Relaxed point defects in CaAg4Al (Cmmm)

Each is one defect in a periodic cell, named by the atoms that it adds and removes. Nearby atoms may have rearranged, and its site needn't be the most stable one. Unless it was free, the lattice is the bulk crystal's, which may come from another functional.

One Ca vacancy (Ag32Al8Ca7), relaxed in r2SCAN:
47
Lattice="5.6909 0 9.165 0 0 18.3299 -11.3818 -9.2268 -9.165" pbc="T T T"
Ag -8.536 -7.788 -4.582
Ag -7.125 -6.891 -2.326
Al -5.691 -4.62 -2.286
Ag -8.416 -7.813 0
Ag -5.691 -6.173 0
Ca -2.845 -4.613 0
Ag -7.125 -6.891 2.326
Ag -4.257 -6.891 2.326
Al -5.691 -4.62 2.286
Ag -1.434 -2.335 2.326
Ag -8.536 -7.788 4.582
Ag -5.691 -6.057 4.609
Ca -2.845 -4.613 4.582
Ag 0 -3.17 4.609
Ca 0 0 4.598
Ag -7.118 -6.925 6.909
Ag -4.264 -6.925 6.909
Ag -1.427 -2.302 6.909
Ag 1.427 -2.302 6.909
Al 2.824 0 6.864
Ag -8.657 -7.813 9.165
Ag -5.691 -6.002 9.165
Ca -2.845 -4.613 9.165
Ag 0 -3.225 9.165
Ag 2.966 -1.414 9.165
Ca 0 0 9.165
Ag -7.118 -6.925 11.421
Ag -4.264 -6.925 11.421
Ag -1.427 -2.302 11.421
Ag 1.427 -2.302 11.421
Al 2.824 0 11.466
Ag -5.691 -6.057 13.721
Ca -2.845 -4.613 13.747
Ag 0 -3.17 13.721
Ag 2.845 -1.439 13.747
Ca 0 0 13.732
Ag -4.257 -6.891 16.004
Al 0 -4.607 16.044
Ag -1.434 -2.335 16.004
Ag 1.434 -2.335 16.004
Al 2.867 0 16.029
Ag 0 -3.054 18.33
Ag 2.725 -1.414 18.33
Al 0 -4.607 20.616
Al 2.867 0 20.631
Ag 1.434 -2.335 20.656
Ag 2.845 -1.439 22.912

One Ag vacancy (Ag31Al8Ca8), relaxed in r2SCAN:
47
Lattice="5.6909 0 9.165 0 0 18.3299 -11.3818 -9.2268 -9.165" pbc="T T T"
Ag -8.536 -7.785 -4.582
Al -5.691 -4.632 -2.269
Ag -7.102 -6.898 -2.232
Ca -5.691 -9.068 0
Ag -8.614 -7.817 0
Ca -2.894 -4.676 0
Ag -7.102 -6.898 2.232
Ag -4.28 -6.898 2.232
Al -5.691 -4.632 2.269
Ag -1.419 -2.309 2.303
Ag -8.536 -7.785 4.582
Ag -5.691 -6.063 4.556
Ca -2.845 -4.609 4.582
Ag 0 -3.176 4.591
Ca 0 -0.002 4.572
Ag -7.117 -6.912 6.858
Ag -4.265 -6.912 6.858
Al -5.691 -4.616 6.872
Ag -1.424 -2.316 6.891
Ag 1.424 -2.316 6.891
Al 2.853 0.001 6.875
Ag -8.459 -7.817 9.165
Ag -5.691 -6.064 9.165
Ca -2.797 -4.676 9.165
Ag 0 -3.274 9.165
Ag 2.893 -1.462 9.165
Ca 0 -0.069 9.165
Ag -1.424 -2.316 11.439
Ag 1.424 -2.316 11.439
Ag -7.117 -6.912 11.472
Ag -4.265 -6.912 11.472
Al -5.691 -4.616 11.458
Al 2.853 0.001 11.455
Ca -2.845 -4.609 13.747
Ag 0 -3.176 13.739
Ag 2.845 -1.438 13.747
Ag -5.691 -6.063 13.774
Ca 0 -0.002 13.758
Ag -1.419 -2.309 16.027
Ag 1.419 -2.309 16.027
Al 2.838 0.001 16.04
Ag -4.28 -6.898 16.098
Ag 0 -3.155 18.33
Ag 2.798 -1.462 18.33
Ag 1.419 -2.309 20.633
Al 2.838 0.001 20.62
Ag 2.845 -1.438 22.912

One Al vacancy (Ag32Al7Ca8), relaxed in r2SCAN:
47
Lattice="5.6909 0 9.165 0 0 18.3299 -11.3818 -9.2268 -9.165" pbc="T T T"
Ag -8.536 -7.787 -4.614
Ag -7.112 -6.92 -2.291
Al -5.691 -4.613 -2.291
Ag -8.536 -7.789 -0.006
Ag -5.677 -6.056 0.011
Ag -7.101 -6.928 2.291
Ag -4.23 -6.924 2.291
Al -5.691 -4.613 2.291
Ag -1.41 -2.299 2.291
Ag -8.536 -7.789 4.589
Ag -5.677 -6.056 4.572
Ca -2.845 -4.611 4.603
Ag 0.014 -3.171 4.572
Al 2.845 0 6.844
Ag -7.112 -6.92 6.874
Ag -4.27 -6.92 6.874
Al -5.691 -4.613 6.874
Ag -1.421 -2.307 6.874
Ag 1.421 -2.307 6.874
Ca -2.845 -4.615 9.144
Ca 0.007 0 9.108
Ag -8.536 -7.787 9.197
Ag -5.705 -6.056 9.176
Ag -0.014 -3.171 9.176
Ag 2.845 -1.437 9.159
Ag -7.152 -6.924 11.456
Ag -4.281 -6.928 11.456
Al -5.691 -4.613 11.456
Ag -1.461 -2.303 11.456
Ag 1.41 -2.299 11.456
Al 2.845 0 11.456
Ag -5.705 -6.056 13.737
Ag -0.014 -3.171 13.737
Ca -2.845 -4.615 13.768
Ag 2.845 -1.437 13.754
Ca 0.007 0 13.804
Ca 5.684 0 13.804
Ag -4.27 -6.92 16.039
Ag -1.421 -2.307 16.039
Ag 1.421 -2.307 16.039
Al 2.845 0 16.068
Ca -2.845 -4.611 18.309
Ag 0.014 -3.171 18.341
Ag 2.845 -1.44 18.362
Ag 1.461 -2.303 20.621
Ag 2.845 -1.44 22.881
Ca 5.684 0 27.438
